Relaxed structures: R-3m RbLuS2(0001) on Pm-3m BaSnO3(100)

6 cells of RbLuS2(0001) on 5 of BaSnO3(100), with [11-20] along [010]; the film is strained by +4.4% and +0.5% in the plane and −1.3% along its normal. The learned potential PET-MAD placed the film on the substrate, for up to three pairs of terminations. DFT then relaxed up to 6 Å on each side of the interface, with the rest of the substrate held and the rest of the film rigid, and the same atoms of each slab alone.

The interface (25 Ba, 18 Lu, 75 O, 18 Rb, 36 S and 25 Sn atoms), relaxed in r2SCAN+rVV10:
197
Lattice="4.1233 0 0 0 20.6164 0 0 0 56" pbc="T T F"
O 2.059 2.06 6.579
O 2.059 6.183 6.579
O 2.059 10.307 6.579
O 2.059 14.43 6.579
O 2.059 18.553 6.579
Ba 0.001 -0.001 6.703
Ba 0.001 4.122 6.703
Ba 0.001 8.245 6.703
Ba 0.001 12.369 6.703
Ba 0.001 16.492 6.703
O 2.062 -0.002 8.639
O 0 2.06 8.639
Sn 2.061 2.059 8.618
O 2.062 4.122 8.639
O 0 6.183 8.639
Sn 2.061 6.183 8.618
O 2.062 8.245 8.639
O 0 10.307 8.639
Sn 2.061 10.306 8.618
O 2.062 12.368 8.639
O 0 14.43 8.639
Sn 2.061 14.429 8.618
O 2.062 16.491 8.639
O 0 18.553 8.639
Sn 2.061 18.552 8.618
O 2.061 2.062 10.688
Ba 4.121 4.12 10.717
O 2.061 6.185 10.688
Ba 4.121 8.244 10.717
O 2.061 10.309 10.688
Ba 4.121 12.367 10.717
O 2.061 14.432 10.688
Ba 4.121 16.49 10.717
O 2.061 18.555 10.688
Ba 4.121 20.614 10.717
O 2.062 0 12.752
O 0 2.062 12.752
Sn 2.062 2.062 12.752
O 2.062 4.123 12.752
O 0 6.185 12.752
Sn 2.062 6.185 12.752
O 2.062 8.246 12.752
O 0 10.308 12.752
Sn 2.062 10.308 12.752
O 2.062 12.37 12.752
O 0 14.431 12.752
Sn 2.062 14.431 12.752
O 2.062 16.493 12.752
O 0 18.555 12.752
Sn 2.062 18.555 12.752
Ba 0 0 14.813
O 2.062 2.062 14.813
Ba 0 4.123 14.813
O 2.062 6.185 14.813
Ba 0 8.246 14.813
O 2.062 10.308 14.813
Ba 0 12.37 14.813
O 2.062 14.431 14.813
Ba 0 16.493 14.813
O 2.062 18.555 14.813
O 2.062 0 16.875
O 0 2.062 16.875
Sn 2.062 2.062 16.875
O 2.062 4.123 16.875
O 0 6.185 16.875
Sn 2.062 6.185 16.875
O 2.062 8.246 16.875
O 0 10.308 16.875
Sn 2.062 10.308 16.875
O 2.062 12.37 16.875
O 0 14.431 16.875
Sn 2.062 14.431 16.875
O 2.062 16.493 16.875
O 0 18.555 16.875
Sn 2.062 18.555 16.875
Ba 0 0 18.937
O 2.062 2.062 18.937
Ba 0 4.123 18.937
O 2.062 6.185 18.937
Ba 0 8.246 18.937
O 2.062 10.308 18.937
Ba 0 12.37 18.937
O 2.062 14.431 18.937
Ba 0 16.493 18.937
O 2.062 18.555 18.937
O 0 2.065 20.996
Sn 2.062 2.063 20.988
O 2.062 4.127 21.007
O 0 6.185 21.021
Sn 2.062 6.185 21.002
O 2.062 8.243 21.015
O 0 10.306 21.005
Sn 2.062 10.309 20.998
O 2.062 12.374 21.019
O 0 14.428 21.005
Sn 2.062 14.435 20.995
O 2.062 16.491 20.975
Sn 2.062 18.548 20.982
O 0 18.557 20.991
O 2.062 20.613 21.008
O 2.062 2.097 23.039
O 2.062 18.492 23.033
Ba 0 4.107 23.105
O 2.062 6.175 23.082
Ba 0 8.26 23.118
O 2.062 10.275 23.055
Ba 0 12.387 23.1
O 2.062 14.501 23.061
Ba 0 16.489 23.089
Ba 0 20.608 23.068
O 2.062 12.403 25.017
O 2.062 20.591 24.995
O 0 2.05 25.104
Sn 2.062 2 25.066
Sn 2.062 6.168 25.113
O 0 10.295 25.144
Sn 2.062 10.364 25.088
Sn 2.062 14.433 25.098
O 0 14.502 25.149
O 0 18.524 25.102
Sn 2.062 18.575 25.051
O 2.062 4.071 25.256
O 0 6.167 25.258
O 2.062 8.271 25.253
O 2.062 16.514 25.285
Rb 0 3.822 27.404
Rb 0 8.335 27.379
Rb 0 16.706 27.427
S 2.062 2.446 29.581
S 0 19.508 29.636
S 0 5.918 29.722
S 2.062 9.258 29.733
S 0 12.725 29.699
S 2.062 16.084 29.757
Lu 0 1.253 30.918
Lu 2.062 4.726 31.039
Lu 2.062 11.612 30.989
Lu 2.062 18.462 31.014
Lu 0 8.179 31.138
Lu 0 14.976 31.102
S 2.062 0.171 32.394
S 0 3.559 32.421
S 2.062 7.015 32.518
S 0 10.495 32.477
S 2.062 13.872 32.515
S 0 17.335 32.475
Rb 2.062 2.485 34.793
Rb 0 5.921 34.793
Rb 2.062 9.357 34.793
Rb 0 12.793 34.793
Rb 2.062 16.229 34.793
Rb 0 19.665 34.793
S 4.122 1.332 37.146
S 2.06 4.768 37.146
S 4.122 8.204 37.146
S 2.06 11.64 37.146
S 4.122 15.076 37.146
S 2.06 18.512 37.146
Lu 2.062 0.194 38.547
Lu 0 3.63 38.547
Lu 2.062 7.066 38.547
Lu 0 10.502 38.547
Lu 2.062 13.938 38.547
Lu 0 17.375 38.547
S 2.062 2.49 39.946
S 0 5.926 39.946
S 2.062 9.362 39.946
S 0 12.798 39.946
S 2.062 16.235 39.946
S 0 19.671 39.946
Rb 0 1.339 42.298
Rb 2.062 4.775 42.298
Rb 0 8.211 42.298
Rb 2.062 11.648 42.298
Rb 0 15.084 42.298
Rb 2.062 18.52 42.298
S 2.059 0.22 44.591
S 4.12 3.677 44.594
S 2.059 7.092 44.591
S 4.12 10.549 44.594
S 2.059 13.964 44.591
S 4.12 17.421 44.594
Lu 2.055 2.51 46.004
Lu 4.118 5.986 46.023
Lu 2.055 9.382 46.004
Lu 4.118 12.858 46.023
Lu 2.055 16.254 46.004
Lu 4.118 19.73 46.023
S 4.122 1.397 47.42
S 2.059 4.835 47.431
S 4.122 8.269 47.42
S 2.059 11.708 47.431
S 4.122 15.141 47.42
S 2.059 18.58 47.431
Rb 4.121 3.704 49.47
Rb 4.121 10.576 49.47
Rb 4.121 17.448 49.47

The strained slab of R-3m RbLuS2(0001) alone (18 Lu, 18 Rb and 36 S atoms), relaxed in r2SCAN+rVV10:
72
Lattice="4.1233 0 0 0 20.6164 0 0 0 35.84" pbc="T T F"
Rb 4.122 3.54 7.025
Rb 0 10.412 7.026
Rb 4.123 17.284 7.025
S 2.061 2.419 9.023
S 0 5.858 9.035
S 2.062 9.291 9.023
S 0 12.73 9.034
S 2.061 16.163 9.023
S 4.123 19.602 9.034
Lu 4.123 1.263 10.425
Lu 2.061 4.748 10.439
Lu 0 8.136 10.426
Lu 2.062 11.62 10.439
Lu 4.123 15.008 10.426
Lu 2.061 18.493 10.439
S 2.061 0.168 11.836
S 0 3.582 11.834
S 2.061 7.04 11.836
S 0 10.454 11.834
S 2.061 13.912 11.836
S 0 17.327 11.834
Rb 2.062 2.49 14.168
Rb 0.001 5.926 14.168
Rb 2.062 9.362 14.168
Rb 0.001 12.798 14.168
Rb 2.062 16.234 14.168
Rb 0.001 19.67 14.168
S 4.122 1.337 16.521
S 2.061 4.773 16.521
S 4.122 8.209 16.521
S 2.061 11.645 16.521
S 4.122 15.081 16.521
S 2.061 18.517 16.521
Lu 2.062 0.199 17.921
Lu 0.001 3.635 17.921
Lu 2.062 7.072 17.921
Lu 0.001 10.508 17.921
Lu 2.062 13.944 17.921
Lu 0.001 17.38 17.921
S 2.062 2.495 19.321
S 0.001 5.931 19.321
S 2.062 9.368 19.321
S 0.001 12.804 19.321
S 2.062 16.24 19.321
S 0.001 19.676 19.321
Rb 0.001 1.345 21.672
Rb 2.062 4.781 21.672
Rb 0.001 8.217 21.672
Rb 2.062 11.653 21.672
Rb 0.001 15.089 21.672
Rb 2.062 18.525 21.672
S 2.06 0.225 23.966
S 4.121 3.682 23.969
S 2.06 7.097 23.966
S 4.121 10.554 23.969
S 2.06 13.969 23.966
S 4.121 17.426 23.969
Lu 2.056 2.515 25.379
Lu 4.119 5.991 25.397
Lu 2.056 9.387 25.379
Lu 4.119 12.863 25.397
Lu 2.056 16.259 25.379
Lu 4.119 19.735 25.397
S 0 1.402 26.795
S 2.06 4.841 26.806
S 0 8.274 26.795
S 2.06 11.713 26.806
S 0 15.146 26.795
S 2.06 18.585 26.806
Rb 4.122 3.709 28.845
Rb 4.122 10.581 28.845
Rb 4.122 17.453 28.845

The interface (25 Ba, 18 Lu, 75 O, 18 Rb, 36 S and 25 Sn atoms), relaxed in r2SCAN+rVV10:
197
Lattice="4.1233 0 0 0 20.6164 0 0 0 57.6" pbc="T T F"
O 2.064 -0.002 7.271
Sn 2.06 2.06 7.289
O 4.122 2.059 7.271
O 2.064 4.122 7.271
Sn 2.06 6.184 7.289
O 4.122 6.182 7.271
O 2.064 8.245 7.271
Sn 2.06 10.307 7.289
O 4.122 10.306 7.271
O 2.064 12.368 7.271
Sn 2.06 14.43 7.289
O 4.122 14.429 7.271
O 2.064 16.491 7.271
Sn 2.06 18.553 7.289
O 4.122 18.552 7.271
O 2.062 2.061 9.315
Ba 4.122 4.12 9.262
O 2.062 6.184 9.315
Ba 4.122 8.243 9.262
O 2.062 10.307 9.315
Ba 4.122 12.366 9.262
O 2.062 14.43 9.315
Ba 4.122 16.49 9.262
O 2.062 18.554 9.315
Ba 4.122 20.613 9.262
O 2.064 -0.002 11.372
O 0.001 2.061 11.371
Sn 2.062 2.06 11.377
O 2.064 4.122 11.372
O 0.001 6.184 11.371
Sn 2.062 6.183 11.377
O 2.064 8.245 11.372
O 0.001 10.308 11.371
Sn 2.062 10.306 11.377
O 2.064 12.368 11.372
O 0.001 14.431 11.371
Sn 2.062 14.43 11.377
O 2.064 16.491 11.372
O 0.001 18.554 11.371
Sn 2.062 18.553 11.377
Ba 0 0 13.432
O 2.062 2.062 13.432
Ba 0 4.123 13.432
O 2.062 6.185 13.432
Ba 0 8.246 13.432
O 2.062 10.308 13.432
Ba 0 12.37 13.432
O 2.062 14.431 13.432
Ba 0 16.493 13.432
O 2.062 18.555 13.432
O 2.062 0 15.494
O 0 2.062 15.494
Sn 2.062 2.062 15.494
O 2.062 4.123 15.494
O 0 6.185 15.494
Sn 2.062 6.185 15.494
O 2.062 8.246 15.494
O 0 10.308 15.494
Sn 2.062 10.308 15.494
O 2.062 12.37 15.494
O 0 14.431 15.494
Sn 2.062 14.431 15.494
O 2.062 16.493 15.494
O 0 18.555 15.494
Sn 2.062 18.555 15.494
Ba 0 0 17.555
O 2.062 2.062 17.555
Ba 0 4.123 17.555
O 2.062 6.185 17.555
Ba 0 8.246 17.555
O 2.062 10.308 17.555
Ba 0 12.37 17.555
O 2.062 14.431 17.555
Ba 0 16.493 17.555
O 2.062 18.555 17.555
O 2.062 0 19.617
O 0 2.062 19.617
Sn 2.062 2.062 19.617
O 2.062 4.123 19.617
O 0 6.185 19.617
Sn 2.062 6.185 19.617
O 2.062 8.246 19.617
O 0 10.308 19.617
Sn 2.062 10.308 19.617
O 2.062 12.37 19.617
O 0 14.431 19.617
Sn 2.062 14.431 19.617
O 2.062 16.493 19.617
O 0 18.555 19.617
Sn 2.062 18.555 19.617
Ba 0.001 12.381 21.638
Ba 0.001 20.603 21.642
O 2.063 2.071 21.668
Ba 0.001 4.139 21.653
O 2.062 6.186 21.689
Ba 0.001 8.23 21.654
O 2.063 10.293 21.666
O 2.063 14.459 21.688
Ba 0.001 16.494 21.667
O 2.063 18.529 21.69
O 0.002 2.065 23.704
Sn 2.064 2.067 23.719
O 2.063 4.125 23.747
O 0.002 10.302 23.703
Sn 2.064 10.302 23.719
O 2.064 12.371 23.678
O 2.064 20.614 23.692
O 0.001 6.184 23.759
Sn 2.063 6.185 23.78
O 2.064 8.245 23.754
O 0.002 14.434 23.751
Sn 2.064 14.432 23.772
O 2.064 16.491 23.815
O 0.003 18.55 23.757
Sn 2.064 18.551 23.778
Ba 0.005 0.064 25.601
Ba 0.005 12.308 25.587
O 2.064 2.034 25.747
Ba 0.004 4.052 25.691
Ba 0.003 8.316 25.698
O 2.064 10.35 25.748
O 2.062 6.184 25.822
O 2.064 14.359 25.817
Ba 0.003 16.482 25.752
O 2.065 18.614 25.825
Rb 2.095 13.093 28.509
Rb 2.098 19.652 28.55
Rb 2.104 6.076 28.561
S 2.108 1.495 30.541
S 0.045 4.928 30.543
S 2.107 8.406 30.542
S 0.042 11.86 30.505
S 2.106 15.316 30.569
S 0.042 18.67 30.595
Lu 0.045 0.412 31.948
Lu 2.108 3.781 31.929
Lu 0.046 7.287 31.945
Lu 2.106 10.693 31.903
Lu 0.044 14.168 31.952
Lu 2.106 17.554 31.996
S 2.108 6.118 33.338
S 0.045 9.591 33.33
S 2.106 12.999 33.337
S 0.046 2.698 33.357
S 0.044 16.438 33.392
S 2.107 19.876 33.371
Rb 2.107 1.59 35.685
Rb 0.045 5.026 35.685
Rb 2.107 8.462 35.685
Rb 0.045 11.899 35.685
Rb 2.107 15.335 35.685
Rb 0.045 18.771 35.685
S 0.044 0.438 38.038
S 2.105 3.874 38.038
S 0.044 7.31 38.038
S 2.105 10.746 38.038
S 0.044 14.182 38.038
S 2.105 17.618 38.038
Lu 0.045 2.736 39.438
Lu 2.107 6.172 39.438
Lu 0.045 9.608 39.438
Lu 2.107 13.044 39.438
Lu 0.045 16.48 39.438
Lu 2.107 19.916 39.438
S 2.107 1.596 40.838
S 0.045 5.032 40.838
S 2.107 8.468 40.838
S 0.045 11.904 40.838
S 2.107 15.34 40.838
S 0.045 18.776 40.838
Rb 0.045 0.445 43.189
Rb 2.107 3.881 43.189
Rb 0.045 7.317 43.189
Rb 2.107 10.753 43.189
Rb 0.045 14.189 43.189
Rb 2.107 17.625 43.189
S 0.043 2.761 45.483
S 2.104 6.218 45.486
S 0.043 9.634 45.483
S 2.104 13.091 45.486
S 0.043 16.506 45.483
S 2.104 19.963 45.486
Lu 2.102 1.655 46.914
Lu 0.039 5.051 46.896
Lu 2.102 8.527 46.914
Lu 0.039 11.924 46.896
Lu 2.102 15.399 46.914
Lu 0.039 18.796 46.896
S 0.043 0.505 48.323
S 2.106 3.938 48.312
S 0.043 7.377 48.323
S 2.106 10.81 48.312
S 0.043 14.249 48.323
S 2.106 17.683 48.312
Rb 2.105 6.246 50.362
Rb 2.105 13.118 50.362
Rb 2.105 19.99 50.362
